Relaxed crystal structures

TiAs (P63/mmc), no spin, relaxed in r2SCAN:
{"group": "P6_3/mmc", "cell": {"a": 3.643, "c": 12.028}, "sites": [["Ti", "4f", "1/3", "2/3", 0.6175], ["As", "2a", 0, 0, 0], ["As", "2c", "1/3", "2/3", 0.25]]}

Ru4GeAs3 (R3), relaxed in r2SCAN:
{"group": "R3", "cell": {"a": 7.003, "c": 8.782}, "sites": [["Ru", "3a", 0, 0, 0.133], ["Ru", "9b", 0.2954, 0.399, 0.3293], ["Ge", "3a", 0, 0, 0.8597], ["As", "9b", 0.2638, 0.8827, 0.0914]]}

Tc4GeAs3 (R3), no spin, relaxed in r2SCAN:
{"group": "R3", "cell": {"a": 6.95, "c": 8.628}, "sites": [["Tc", "3a", 0, 0, 0.133], ["Tc", "9b", 0.3224, 0.4092, 0.307], ["Ge", "3a", 0, 0, 0.8494], ["As", "9b", 0.2753, 0.8913, 0.0709]]}

HfTi4As3 (Pnma), relaxed in r2SCAN:
{"group": "Pnma", "cell": {"a": 9.926, "b": 7.813, "c": 6.822}, "sites": [["Ti", "8d", 0.0569, 0.0554, 0.6977], ["Hf", "4c", 0.2266, 0.25, 0.3281], ["Ti", "4c", 0.2892, 0.25, 0.831], ["Ti", "4c", 0.0024, 0.25, 0.027], ["As", "8d", 0.3288, 0.0086, 0.57], ["As", "4c", 0.9694, 0.25, 0.4154]]}

TiV4As3 (Pnma), relaxed in PBEsol:
{"group": "Pnma", "cell": {"a": 9.344, "b": 7.508, "c": 6.41}, "sites": [["V", "8d", 0.0716, 0.0599, 0.7017], ["Ti", "4c", 0.2337, 0.25, 0.3202], ["V", "4c", 0.2758, 0.25, 0.8299], ["V", "4c", 0.0047, 0.25, 0.0269], ["As", "8d", 0.3306, 0.0092, 0.5707], ["As", "4c", 0.9734, 0.25, 0.4201]]}

Ni4SbAs3 (Cmcm), relaxed in r2SCAN:
{"group": "Cmcm", "cell": {"a": 7.362, "b": 12.811, "c": 5.046}, "sites": [["Ni", "8e", 0.2667, 0, 0], ["Ni", "8f", 0, 0.7442, 0.9968], ["Sb", "4c", 0, 0.916, 0.25], ["As", "4c", 0, 0.4157, 0.25], ["As", "8g", 0.2512, 0.1668, 0.25]]}

Ni4SnAs3 (Cmcm), relaxed in r2SCAN:
{"group": "Cmcm", "cell": {"a": 7.317, "b": 12.772, "c": 5.058}, "sites": [["Ni", "8e", 0.2729, 0, 0], ["Ni", "8f", 0, 0.7435, 0.9979], ["Sn", "4c", 0, 0.9179, 0.25], ["As", "4c", 0, 0.4141, 0.25], ["As", "8g", 0.2485, 0.1658, 0.25]]}

LiBe4As3 (R3m), relaxed in r2SCAN:
{"group": "R3m", "cell": {"a": 3.776, "c": 28.399}, "sites": [["As", "3a", 0, 0, 0], ["As", "3a", 0, 0, 0.2202], ["As", "3a", 0, 0, 0.7805], ["Be", "3a", 0, 0, 0.2964], ["Be", "3a", 0, 0, 0.6977], ["Be", "3a", 0, 0, 0.1392], ["Be", "3a", 0, 0, 0.8725], ["Li", "3a", 0, 0, 0.4088]]}

LiBe3ZnAs3 (R3m), no spin, relaxed in r2SCAN:
{"group": "R3m", "cell": {"a": 3.815, "c": 29.84}, "sites": [["As", "3a", 0, 0, 0], ["As", "3a", 0, 0, 0.207], ["As", "3a", 0, 0, 0.7728], ["Zn", "3a", 0, 0, 0.286], ["Be", "3a", 0, 0, 0.6925], ["Be", "3a", 0, 0, 0.1285], ["Be", "3a", 0, 0, 0.8613], ["Li", "3a", 0, 0, 0.4017]]}

LiHf4As3 (P-31m), relaxed in r2SCAN:
{"group": "P-31m", "cell": {"a": 7.803, "c": 5.418}, "sites": [["Li", "2c", "1/3", "2/3", 0], ["Hf", "2d", "1/3", "2/3", 0.5], ["Hf", "6k", 0.2476, 0, 0.2667], ["As", "6k", 0.6073, 0, 0.2405]]}

Ni4SbAs3 (Cmcm), relaxed in PBEsol:
{"group": "Cmcm", "cell": {"a": 7.33, "b": 12.805, "c": 4.986}, "sites": [["Ni", "8e", 0.267, 0, 0], ["Ni", "8f", 0, 0.7443, 0.9968], ["Sb", "4c", 0, 0.9157, 0.25], ["As", "4c", 0, 0.4151, 0.25], ["As", "8g", 0.251, 0.1666, 0.25]]}

Ni4BiAs3 (Cmcm), relaxed in r2SCAN:
{"group": "Cmcm", "cell": {"a": 7.41, "b": 13.009, "c": 5.115}, "sites": [["Ni", "8e", 0.2811, 0, 0], ["Ni", "8f", 0, 0.7401, 0.9954], ["Bi", "4c", 0, 0.9155, 0.25], ["As", "4c", 0, 0.4137, 0.25], ["As", "8g", 0.2528, 0.1664, 0.25]]}

Ni4SbAs3 (P-6m2), relaxed in r2SCAN:
{"group": "P-6m2", "cell": {"a": 3.685, "c": 10.125}, "sites": [["Sb", "1c", "1/3", "2/3", 0], ["Ni", "2g", 0, 0, 0.1355], ["As", "2i", "2/3", "1/3", 0.2567], ["Ni", "2g", 0, 0, 0.3781], ["As", "1d", "1/3", "2/3", 0.5]]}

Ni4SbAs3 (P-3m1), relaxed in PBEsol:
{"group": "P-3m1", "cell": {"a": 3.684, "c": 19.955}, "sites": [["Ni", "1a", 0, 0, 0], ["Sb", "2d", "1/3", "2/3", 0.0684], ["Ni", "2c", 0, 0, 0.1354], ["As", "2d", "2/3", "1/3", 0.197], ["Ni", "2c", 0, 0, 0.257], ["As", "2d", "1/3", "2/3", 0.3184], ["Ni", "2c", 0, 0, 0.3785], ["As", "2d", "2/3", "1/3", 0.4395], ["Ni", "1b", 0, 0, 0.5]]}

Ni4SbAs3 (Pmmn), relaxed in PBEsol:
{"group": "Pmmn", "origin": 2, "cell": {"a": 3.682, "b": 4.989, "c": 12.71}, "sites": [["Ni", "4e", 0.25, -0.0035, 0.1413], ["Ni", "4e", 0.25, -0.0001, 0.62], ["Sb", "2b", 0.25, 0.75, 0.9584], ["As", "2b", 0.25, 0.75, 0.4573], ["As", "2a", 0.25, 0.25, 0.3012], ["As", "2a", 0.25, 0.25, 0.7827]]}

Ni4SbAs3 (P21/m), relaxed in r2SCAN:
{"group": "P2_1/m", "cell": {"a": 13.836, "b": 3.682, "c": 15.15, "beta": 112.1}, "sites": [["Ni", "2e", 0.1312, 0.25, 0.0497], ["Ni", "2e", 0.1225, 0.25, 0.8669], ["Ni", "2e", 0.1195, 0.25, 0.7031], ["Ni", "2e", 0.1232, 0.25, 0.54], ["Ni", "2e", 0.125, 0.25, 0.3761], ["Ni", "2e", 0.1365, 0.25, 0.2167], ["Ni", "2e", 0.3794, 0.75, 0.1355], ["Ni", "2e", 0.3693, 0.75, 0.9528], ["Ni", "2e", 0.357, 0.75, 0.7791], ["Ni", "2e", 0.3739, 0.75, 0.6225], ["Ni", "2e", 0.3758, 0.75, 0.4601], ["Ni", "2e", 0.3773, 0.75, 0.2973], ["Sb", "2e", 0.04, 0.75, 0.9279], ["Sb", "2e", 0.2919, 0.25, 0.016], ["Sb", "2e", 0.5439, 0.75, 0.1039], ["As", "2e", 0.7973, 0.25, 0.1866], ["As", "2e", 0.0401, 0.75, 0.5951], ["As", "2e", 0.2864, 0.25, 0.6719], ["As", "2e", 0.5379, 0.75, 0.7559], ["As", "2e", 0.7865, 0.25, 0.8401], ["As", "2e", 0.0462, 0.75, 0.2678], ["As", "2e", 0.2954, 0.25, 0.3536], ["As", "2e", 0.5424, 0.75, 0.4324], ["As", "2e", 0.7924, 0.25, 0.5149]]}
